Relaxed structures: F-43m CdTe(110) on Fm-3m SrF2(110)

3 cells of CdTe(110) on 4 of SrF2(110), with [1-1-2] along [1-10]; the film is strained by +2.1% and +2.1% in the plane and −1.9% along its normal. The learned potential PET-MAD placed the film on the substrate, for up to three pairs of terminations. DFT then relaxed up to 6 Å on each side of the interface, with the rest of the substrate held and the rest of the film rigid, and the same atoms of each slab alone.

The interface (30 Cd, 72 F, 36 Sr and 30 Te atoms), relaxed in r2SCAN+rVV10:
168
Lattice="8.1655 0 0 0 11.5477 0 0 0 53.76" pbc="T T F"
F 2.042 4.419 6.948
F 6.125 4.419 6.948
F 2.042 10.193 6.948
F 6.125 10.193 6.948
F 2.042 1.354 6.956
F 6.125 1.354 6.956
F 2.042 7.128 6.956
F 6.125 7.128 6.956
Sr 0 0 7.084
Sr 4.083 0 7.084
Sr 0 5.774 7.084
Sr 4.083 5.774 7.084
Sr 2.04 2.887 8.908
Sr 6.123 2.887 8.908
Sr 2.04 8.661 8.908
Sr 6.123 8.661 8.908
F 0.001 1.447 8.996
F 4.084 1.447 8.996
F 0.001 4.326 8.994
F 4.083 4.326 8.994
F 0.001 7.221 8.996
F 4.084 7.221 8.996
F 0.001 10.1 8.994
F 4.083 10.1 8.994
Sr -0.001 0 11.032
Sr 4.082 0 11.032
F 2.042 1.446 10.998
F 6.125 1.446 10.998
F 2.042 4.326 10.997
F 6.125 4.326 10.997
Sr -0.001 5.774 11.032
Sr 4.082 5.774 11.032
F 2.042 7.22 10.998
F 6.125 7.22 10.998
F 2.042 10.1 10.997
F 6.125 10.1 10.997
F 0 1.444 13.054
F 4.083 1.444 13.054
Sr 2.041 2.887 13.054
Sr 6.124 2.887 13.054
F 0 4.33 13.054
F 4.083 4.33 13.054
F 0 7.217 13.054
F 4.083 7.217 13.054
Sr 2.041 8.661 13.054
Sr 6.124 8.661 13.054
F 0 10.104 13.054
F 4.083 10.104 13.054
Sr 0 0 15.095
Sr 4.083 0 15.095
F 2.041 1.444 15.095
F 6.124 1.444 15.095
F 2.041 4.33 15.095
F 6.124 4.33 15.095
Sr 0 5.774 15.095
Sr 4.083 5.774 15.095
F 2.041 7.217 15.095
F 6.124 7.217 15.095
F 2.041 10.104 15.095
F 6.124 10.104 15.095
F 0 1.444 17.136
F 4.083 1.444 17.136
Sr 2.041 2.887 17.136
Sr 6.124 2.887 17.136
F 0 4.33 17.136
F 4.083 4.33 17.136
F 0 7.217 17.136
F 4.083 7.217 17.136
Sr 2.041 8.661 17.136
Sr 6.124 8.661 17.136
F 0 10.104 17.136
F 4.083 10.104 17.136
Sr 8.147 11.536 19.141
F 2.042 1.424 19.154
F 6.117 1.457 19.172
F 2.039 4.33 19.155
Sr 0 5.795 19.206
Sr 4.082 5.791 19.182
F 2.038 7.223 19.198
F 6.127 7.222 19.187
F 2.039 10.108 19.176
F 6.123 10.098 19.182
Sr 4.098 11.54 19.156
F 6.13 4.338 19.251
F 8.134 1.458 21.142
Sr 2.031 2.826 21.14
F 4.104 1.472 21.175
F 4.112 7.242 21.2
F 8.126 7.237 21.244
F 4.079 10.14 21.205
F 8.161 10.122 21.189
Sr 6.129 2.912 21.298
F 3.93 4.356 21.311
Sr 2.04 8.689 21.272
Sr 6.114 8.697 21.302
F 0.174 4.387 21.356
Sr 8.161 0.015 23.108
F 1.989 1.471 23.099
F 6.143 4.521 23.051
F 2.049 7.111 23.115
Sr 4.07 0.064 23.159
Sr 4.116 5.862 23.196
F 2.051 10.239 23.196
F 6.102 10.24 23.23
F 6.149 1.416 23.254
Sr 8.127 5.891 23.286
F 6.102 7.26 23.326
F 2.068 4.69 24.331
Te 8.152 9.005 26.075
Te 2.714 1.268 26.205
Te 5.38 5.222 26.297
Cd 2.747 4.086 26.354
Cd 5.724 7.92 26.855
Cd 0.336 0.064 26.981
Cd 3.99 0.427 28.532
Cd 6.742 4.277 28.545
Te 1.251 5.213 28.493
Cd 1.221 8.074 28.46
Te 6.666 1.411 28.574
Te 3.896 9.122 28.59
Cd 8.067 0.394 30.809
Te 2.581 1.383 30.807
Cd 2.623 4.243 30.809
Te 5.303 5.233 30.807
Cd 5.345 8.092 30.809
Te 8.025 9.082 30.807
Cd 3.984 0.394 33.073
Te 6.664 1.383 33.071
Cd 6.706 4.243 33.073
Te 1.22 5.233 33.071
Cd 1.262 8.092 33.073
Te 3.942 9.082 33.071
Cd 8.067 0.394 35.337
Te 2.581 1.383 35.335
Cd 2.623 4.243 35.337
Te 5.303 5.233 35.335
Cd 5.345 8.092 35.337
Te 8.025 9.082 35.335
Cd 3.984 0.394 37.601
Te 6.664 1.383 37.599
Cd 6.706 4.243 37.601
Te 1.22 5.233 37.599
Cd 1.262 8.092 37.601
Te 3.942 9.082 37.599
Cd 8.067 0.394 39.865
Te 2.581 1.383 39.863
Cd 2.623 4.243 39.865
Te 5.303 5.233 39.863
Cd 5.345 8.092 39.865
Te 8.025 9.082 39.863
Cd 3.984 0.394 42.129
Te 6.664 1.383 42.127
Cd 6.706 4.243 42.129
Te 1.22 5.233 42.127
Cd 1.262 8.092 42.129
Te 3.942 9.082 42.127
Te 2.551 1.405 44.364
Te 5.273 5.254 44.364
Te 7.994 9.104 44.364
Cd 8.034 0.418 44.459
Cd 2.591 4.268 44.459
Cd 5.312 8.117 44.459
Cd 4.376 0.117 46.034
Cd 7.098 3.966 46.034
Cd 1.654 7.815 46.034
Te 6.777 1.306 46.812
Te 1.333 5.155 46.812
Te 4.055 9.004 46.812

The strained slab of F-43m CdTe(110) alone (30 Cd and 30 Te atoms), relaxed in r2SCAN+rVV10:
60
Lattice="8.1655 0 0 0 11.5477 0 0 0 34.56" pbc="T T F"
Te 2.697 1.3 6.939
Te 5.415 5.155 6.938
Te 8.135 9.005 6.938
Cd 0.295 0.115 7.717
Cd 3.018 3.96 7.716
Cd 5.735 7.815 7.716
Cd 3.954 0.417 9.289
Cd 6.676 4.268 9.288
Cd 1.229 8.115 9.286
Te 6.633 1.406 9.385
Te 1.191 5.254 9.384
Te 3.909 9.103 9.387
Cd 8.067 0.394 11.62
Te 2.581 1.383 11.618
Cd 2.623 4.243 11.62
Te 5.303 5.233 11.618
Cd 5.345 8.092 11.62
Te 8.025 9.082 11.618
Cd 3.984 0.394 13.883
Te 6.664 1.383 13.882
Cd 6.706 4.243 13.883
Te 1.22 5.233 13.882
Cd 1.262 8.092 13.883
Te 3.942 9.082 13.882
Cd 8.067 0.394 16.148
Te 2.581 1.383 16.146
Cd 2.623 4.243 16.148
Te 5.303 5.233 16.146
Cd 5.345 8.092 16.148
Te 8.025 9.082 16.146
Cd 3.984 0.394 18.412
Te 6.664 1.383 18.41
Cd 6.706 4.243 18.412
Te 1.22 5.233 18.41
Cd 1.262 8.092 18.412
Te 3.942 9.082 18.41
Cd 8.067 0.394 20.676
Te 2.581 1.383 20.674
Cd 2.623 4.243 20.676
Te 5.303 5.233 20.674
Cd 5.345 8.092 20.676
Te 8.025 9.082 20.674
Cd 3.984 0.394 22.94
Te 6.664 1.383 22.938
Cd 6.706 4.243 22.94
Te 1.22 5.233 22.938
Cd 1.262 8.092 22.94
Te 3.942 9.082 22.938
Te 2.551 1.405 25.175
Te 5.273 5.254 25.175
Te 7.994 9.104 25.175
Cd 8.034 0.418 25.27
Cd 2.591 4.268 25.27
Cd 5.312 8.117 25.27
Cd 4.376 0.117 26.845
Cd 7.098 3.966 26.845
Cd 1.654 7.815 26.845
Te 6.777 1.306 27.622
Te 1.333 5.155 27.622
Te 4.055 9.004 27.622
